Relaxed crystal structures

CuHg2InSe4 (Cm), relaxed in r2SCAN+rVV10:
{"group": "Cm", "cell": {"a": 15.665, "b": 4.197, "c": 7.248, "beta": 117.41}, "sites": [["Cu", "2a", 0, 0, 0], ["Hg", "2a", 0.2394, 0, 0.8731], ["Hg", "2a", 0.7376, 0, 0.422], ["In", "2a", 0.4905, 0, 0.4651], ["Se", "2a", 0.0489, 0, 0.7207], ["Se", "2a", 0.3047, 0, 0.2919], ["Se", "2a", 0.5505, 0, 0.1842], ["Se", "2a", 0.827, 0, 0.8245]]}

CuZn2GaSe4 (I-4), relaxed in r2SCAN+rVV10:
{"group": "I-4", "cell": {"a": 5.596, "c": 11.217}, "sites": [["Cu", "2a", 0, 0, 0], ["Zn", "2b", 0, 0, 0.5], ["Zn", "2c", 0, 0.5, 0.25], ["Ga", "2d", 0, 0.5, 0.75], ["Se", "8g", 0.2489, 0.244, 0.1233]]}

AgCd2InSe4 (I-4), relaxed in r2SCAN+rVV10:
{"group": "I-4", "cell": {"a": 6.055, "c": 12.214}, "sites": [["Ag", "2a", 0, 0, 0], ["Cd", "2b", 0, 0, 0.5], ["Cd", "2c", 0, 0.5, 0.25], ["In", "2d", 0, 0.5, 0.75], ["Se", "8g", 0.2531, 0.2454, 0.1256]]}

TlAgCd2Se4 (I-42m), relaxed in r2SCAN+rVV10:
{"group": "I-42m", "cell": {"a": 6.139, "c": 12.125}, "sites": [["Ag", "2a", 0, 0, 0], ["Tl", "2b", 0, 0, 0.5], ["Cd", "4d", 0, 0.5, 0.25], ["Se", "8i", 0.247, 0.247, 0.1255]]}

TlAgCd2Se4 (I-42m), relaxed in PBEsol:
{"group": "I-42m", "cell": {"a": 6.106, "c": 12.13}, "sites": [["Ag", "2a", 0, 0, 0], ["Tl", "2b", 0, 0, 0.5], ["Cd", "4d", 0, 0.5, 0.25], ["Se", "8i", 0.2443, 0.2443, 0.1252]]}

AgCd2InSe4 (I-4), relaxed in PBEsol:
{"group": "I-4", "cell": {"a": 6.041, "c": 12.144}, "sites": [["Ag", "2a", 0, 0, 0], ["Cd", "2b", 0, 0, 0.5], ["Cd", "2c", 0, 0.5, 0.25], ["In", "2d", 0, 0.5, 0.75], ["Se", "8g", 0.2504, 0.2449, 0.1244]]}

TlAgCd2Se4 (Pmn21), relaxed in r2SCAN+rVV10:
{"group": "Pmn2_1", "cell": {"a": 8.659, "b": 7.463, "c": 7.076}, "sites": [["Tl", "2a", 0, 0.8263, 0], ["Ag", "2a", 0, 0.1638, 0.5033], ["Cd", "4b", 0.249, 0.3321, -0.0001], ["Se", "2a", 0, 0.8316, 0.378], ["Se", "2a", 0, 0.1642, 0.8748], ["Se", "4b", 0.2449, 0.3342, 0.3746]]}
